Relaxed structures: P-6m2 WN(0001) on P-3m1 Tm2O2S(0001)

7 cells of WN(0001) on 4 of Tm2O2S(0001), with [1-540] along [11-20]; the film is strained by −1.5% and −1.5% in the plane and +1.3% along its normal. The learned potential PET-MAD placed the film on the substrate, for up to three pairs of terminations. DFT then relaxed up to 6 Å on each side of the interface, with the rest of the substrate held and the rest of the film rigid, and the same atoms of each slab alone.

The interface (28 N, 24 O, 12 S, 24 Tm and 28 W atoms), relaxed in r2SCAN+rVV10:
116
Lattice="7.4109 0 0 -3.7054 6.418 0 0 0 44.8" pbc="T T F"
O -0.001 2.14 7.281
O 3.705 2.14 7.281
O -1.853 5.349 7.281
O 1.852 5.349 7.281
Tm 1.851 1.07 7.903
Tm 5.557 1.07 7.903
Tm -0.002 4.279 7.903
Tm 3.704 4.279 7.903
S -0.001 0.001 9.802
S 3.704 0.001 9.802
S -1.854 3.21 9.802
S 1.852 3.21 9.802
Tm -0.002 2.139 11.691
Tm 3.703 2.139 11.691
Tm -1.855 5.348 11.691
Tm 1.85 5.348 11.691
O 1.853 1.07 12.311
O 5.558 1.07 12.311
O 0 4.279 12.311
O 3.705 4.279 12.311
O 0 2.139 13.984
O 3.705 2.139 13.984
O -1.853 5.348 13.984
O 1.853 5.348 13.984
Tm 1.853 1.07 14.549
Tm 5.558 1.07 14.549
Tm 0 4.279 14.549
Tm 3.705 4.279 14.549
S 0 0 16.385
S 3.705 0 16.385
S -1.853 3.209 16.385
S 1.853 3.209 16.385
Tm 0 2.139 18.22
Tm 3.705 2.139 18.22
Tm -1.853 5.348 18.22
Tm 1.853 5.348 18.22
O 1.853 1.07 18.785
O 5.558 1.07 18.785
O 0 4.279 18.785
O 3.705 4.279 18.785
O 0 2.139 20.47
O 3.701 2.123 20.45
O -1.837 5.353 20.45
O 1.84 5.36 20.451
Tm 1.852 1.066 21.021
Tm 5.555 1.072 21.021
Tm 0.003 4.28 21.021
Tm 3.705 4.279 21.007
S 5.477 3.237 22.846
S 1.917 3.264 22.847
S 3.72 6.334 22.847
S 3.705 0 22.889
Tm -0.002 2.14 24.422
Tm 3.879 1.981 24.783
Tm 1.629 5.276 24.782
Tm -1.805 5.578 24.785
O 5.861 0.9 25.169
O 1.847 1.418 25.169
O -0.299 4.102 25.168
O 3.703 4.28 25.909
W 6.193 1.008 27.195
W 1.589 1.657 27.192
W -0.373 3.755 27.194
W 3.704 0.001 27.501
W 4.259 2.855 27.535
W 2.193 4.515 27.535
W -2.749 5.47 27.537
N -0.001 2.14 28.633
N 2.066 0.346 28.861
N 4.817 1.244 28.862
N 0.513 4.829 28.859
N 2.634 3.039 29.009
N -2.102 3.975 29.011
N 3.16 5.825 29.009
W 3.703 0.004 30.312
W 6.394 0.982 30.269
W 1.504 1.838 30.262
W -0.498 3.6 30.267
W 4.234 2.742 30.355
W 2.102 4.586 30.353
W -2.644 5.514 30.355
N 2.12 0.32 31.773
N 4.773 1.215 31.768
N -0.002 2.14 31.821
N 2.635 3.051 31.803
N -2.111 3.97 31.803
N 0.51 4.89 31.765
N 3.174 5.816 31.803
W 3.703 0.001 33.23
W 6.35 0.918 33.23
W 1.586 1.835 33.23
W 4.232 2.752 33.23
W -0.532 3.669 33.23
W 2.115 4.586 33.23
W -2.649 5.502 33.23
N 2.115 0.307 34.62
N 4.762 1.224 34.62
N -0.003 2.141 34.62
N 2.644 3.058 34.62
N -2.12 3.975 34.62
N 0.527 4.892 34.62
N 3.173 5.809 34.62
W 3.704 0.003 36.148
W 6.35 0.92 36.148
W 1.586 1.837 36.148
W 4.233 2.753 36.148
W -0.531 3.67 36.148
W 2.115 4.587 36.148
W -2.649 5.504 36.148
N 2.112 0.309 37.297
N 4.759 1.226 37.297
N -0.005 2.143 37.297
N 2.642 3.06 37.297
N -2.123 3.977 37.297
N 0.524 4.894 37.297
N 3.171 5.811 37.297

The strained slab of P-6m2 WN(0001) alone (28 N and 28 W atoms), relaxed in r2SCAN+rVV10:
56
Lattice="7.4109 0 0 -3.7054 6.418 0 0 0 23.04" pbc="T T F"
W 6.344 0.914 6.563
W 1.579 1.83 6.563
W 4.226 2.747 6.563
W -0.538 3.664 6.563
W 2.109 4.581 6.563
W -2.655 5.498 6.563
W -0.009 6.415 6.563
N 2.11 0.302 8.012
N 4.757 1.219 8.012
N -0.007 2.136 8.012
N 2.64 3.053 8.011
N -2.125 3.969 8.011
N 0.522 4.886 8.012
N 3.169 5.803 8.012
W 3.694 0 9.442
W 6.341 0.917 9.443
W 1.577 1.834 9.443
W 4.223 2.751 9.443
W -0.541 3.668 9.443
W 2.106 4.585 9.443
W -2.658 5.501 9.443
N 2.105 0.302 10.903
N 4.752 1.219 10.903
N -0.013 2.136 10.903
N 2.634 3.053 10.903
N -2.13 3.969 10.903
N 0.517 4.886 10.903
N 3.164 5.803 10.903
W 3.689 0 12.356
W 6.336 0.917 12.356
W 1.572 1.834 12.356
W 4.218 2.751 12.356
W -0.546 3.667 12.356
W 2.101 4.584 12.356
W -2.663 5.501 12.356
N 2.101 0.306 13.746
N 4.748 1.223 13.746
N -0.017 2.14 13.746
N 2.63 3.057 13.746
N -2.134 3.974 13.746
N 0.513 4.891 13.746
N 3.16 5.807 13.746
W 3.69 0.002 15.275
W 6.336 0.918 15.275
W 1.572 1.835 15.275
W 4.219 2.752 15.275
W -0.545 3.669 15.275
W 2.102 4.586 15.275
W -2.663 5.503 15.275
N 2.098 0.308 16.424
N 4.745 1.225 16.424
N -0.019 2.142 16.424
N 2.628 3.059 16.424
N -2.136 3.976 16.424
N 0.51 4.893 16.424
N 3.157 5.809 16.424

The interface (28 N, 24 O, 12 S, 24 Tm and 28 W atoms), relaxed in r2SCAN+rVV10:
116
Lattice="7.4109 0 0 -3.7054 6.418 0 0 0 44.8" pbc="T T F"
O -0.001 2.14 7.255
O 3.705 2.14 7.255
O -1.853 5.349 7.255
O 1.852 5.349 7.255
Tm 1.851 1.07 7.876
Tm 5.557 1.07 7.876
Tm -0.002 4.279 7.876
Tm 3.704 4.279 7.876
S -0.001 0.001 9.775
S 3.704 0.001 9.775
S -1.854 3.21 9.775
S 1.852 3.21 9.775
Tm -0.002 2.139 11.664
Tm 3.703 2.139 11.664
Tm -1.855 5.348 11.664
Tm 1.85 5.348 11.664
O 1.853 1.07 12.284
O 5.558 1.07 12.284
O 0 4.279 12.284
O 3.705 4.279 12.284
O 0 2.139 13.957
O 3.705 2.139 13.957
O -1.853 5.348 13.957
O 1.853 5.348 13.957
Tm 1.853 1.07 14.522
Tm 5.558 1.07 14.522
Tm 0 4.279 14.522
Tm 3.705 4.279 14.522
S 0 0 16.358
S 3.705 0 16.358
S -1.853 3.209 16.358
S 1.853 3.209 16.358
Tm 0 2.139 18.193
Tm 3.705 2.139 18.193
Tm -1.853 5.348 18.193
Tm 1.853 5.348 18.193
O 1.853 1.07 18.758
O 5.558 1.07 18.758
O 0 4.279 18.758
O 3.705 4.279 18.758
O 0 2.14 20.435
O 3.705 2.138 20.434
O -1.851 5.349 20.435
O 1.851 5.349 20.434
Tm 1.853 1.069 21.005
Tm 5.558 1.069 21.005
Tm 0 4.279 21.005
Tm 3.705 4.278 21.001
S 1.857 3.215 22.848
S 5.549 3.21 22.849
S 3.705 6.412 22.847
S 3.705 0.002 22.87
Tm 0.001 2.142 24.701
Tm 3.718 2.151 24.835
Tm 1.843 5.325 24.83
Tm -1.874 5.362 24.823
O 1.841 1.083 25.179
O 5.573 1.072 25.191
O -0.013 4.264 25.178
O 3.7 4.281 25.162
N 3.592 0.011 27.529
N 4.116 2.742 27.501
N 1.997 4.608 27.498
N -2.745 5.516 27.507
N 6.242 0.928 27.567
N 1.466 1.85 27.559
N -0.647 3.672 27.561
W 0.418 0.621 28.713
W 3.054 1.536 28.715
W 5.702 2.451 28.716
W 0.941 3.38 28.712
W 3.591 4.288 28.691
W -1.172 5.204 28.713
W 1.472 6.126 28.715
N 3.587 0.01 30.211
N 6.236 0.93 30.231
N 1.465 1.844 30.227
N 4.114 2.759 30.196
N -0.644 3.675 30.227
N 2.002 4.598 30.195
N -2.761 5.508 30.199
W 0.414 0.616 31.63
W 3.062 1.541 31.624
W 5.703 2.458 31.63
W 0.947 3.375 31.627
W 3.589 4.289 31.611
W -1.177 5.206 31.625
W 1.473 6.119 31.625
N 3.595 0.006 33.074
N 6.242 0.923 33.074
N 1.478 1.84 33.074
N 4.124 2.757 33.074
N -0.64 3.674 33.074
N 2.007 4.59 33.074
N -2.757 5.507 33.074
W 0.421 0.622 34.537
W 3.067 1.539 34.537
W 5.714 2.456 34.537
W 0.95 3.373 34.537
W 3.597 4.29 34.537
W -1.167 5.206 34.537
W 1.48 6.123 34.537
N 3.596 0.01 35.934
N 6.243 0.927 35.934
N 1.479 1.844 35.934
N 4.125 2.761 35.934
N -0.639 3.678 35.934
N 2.008 4.594 35.934
N -2.756 5.511 35.934
W 0.418 0.622 37.37
W 3.065 1.539 37.37
W 5.712 2.456 37.37
W 0.948 3.373 37.37
W 3.595 4.289 37.37
W -1.17 5.206 37.37
W 1.477 6.123 37.37

The strained slab of P-6m2 WN(0001) alone (28 N and 28 W atoms), relaxed in r2SCAN+rVV10:
56
Lattice="7.4109 0 0 -3.7054 6.418 0 0 0 23.04" pbc="T T F"
N 3.58 0.012 6.607
N 6.227 0.928 6.607
N 1.463 1.845 6.607
N 4.11 2.762 6.607
N -0.655 3.679 6.607
N 1.992 4.596 6.607
N -2.772 5.513 6.607
W 0.403 0.622 7.753
W 3.05 1.539 7.753
W 5.697 2.456 7.753
W 0.932 3.372 7.753
W 3.579 4.289 7.753
W -1.185 5.206 7.753
W 1.462 6.123 7.753
N 3.577 0.011 9.276
N 6.224 0.927 9.276
N 1.46 1.844 9.276
N 4.106 2.761 9.276
N -0.658 3.678 9.276
N 1.989 4.595 9.276
N -2.775 5.512 9.276
W 0.401 0.623 10.676
W 3.047 1.54 10.676
W 5.694 2.457 10.676
W 0.93 3.374 10.676
W 3.577 4.29 10.676
W -1.187 5.207 10.676
W 1.459 6.124 10.676
N 3.581 0.008 12.127
N 6.228 0.925 12.127
N 1.464 1.842 12.127
N 4.11 2.759 12.127
N -0.654 3.676 12.127
N 1.993 4.592 12.127
N -2.771 5.509 12.127
W 0.407 0.624 13.59
W 3.054 1.541 13.59
W 5.7 2.458 13.59
W 0.936 3.375 13.59
W 3.583 4.291 13.59
W -1.181 5.208 13.59
W 1.465 6.125 13.59
N 3.582 0.012 14.988
N 6.229 0.929 14.988
N 1.465 1.846 14.988
N 4.111 2.763 14.988
N -0.653 3.679 14.988
N 1.994 4.596 14.988
N -2.77 5.513 14.988
W 0.404 0.624 16.423
W 3.051 1.541 16.423
W 5.698 2.458 16.423
W 0.934 3.374 16.423
W 3.58 4.291 16.423
W -1.184 5.208 16.423
W 1.463 6.125 16.423
